Relaxed structures: Cu5Sn4 with Ag on 7 of 15 Cu sites and Zn on 6 of 12 Sn sites

The cell and atoms relaxed within their starting symmetry. The learned potential PET-MAD chose the sites of any additives.

The crystal (Ag7Cu8Sn6Zn6), relaxed in r2SCAN:
27
Lattice="7.0649 -0.0171 0.0292 -3.5471 6.1545 -0.0342 0.0342 -0.1181 10.8082" pbc="T T T"
Cu -1.405 6.093 0.003
Ag 3.046 2.508 1.31
Ag 3.347 5.553 1.307
Ag 0.213 4.054 1.403
Sn 5.887 1.773 2.678
Sn 2.419 0.105 2.802
Cu 4.595 3.997 2.972
Zn 2.124 4.078 3.336
Cu -0.223 4.024 4.046
Cu 3.52 2.071 4.098
Cu 3.537 6.054 4.06
Zn 4.645 -0.061 4.747
Sn 1.107 2.046 5.257
Sn 4.559 4.078 5.655
Ag 6.423 0.21 6.708
Ag 3.646 1.474 6.74
Ag 0.144 4.462 6.652
Cu 0.95 1.958 8.016
Sn 2.594 3.987 8.13
Zn -1.428 5.928 8.148
Zn 5.558 1.904 8.601
Cu -0.01 -0.034 9.422
Cu 3.15 1.794 9.434
Ag -0.088 4.028 9.429
Zn 4.468 3.813 10.299
Zn 0.84 1.896 10.699
Sn 4.74 0.225 10.792
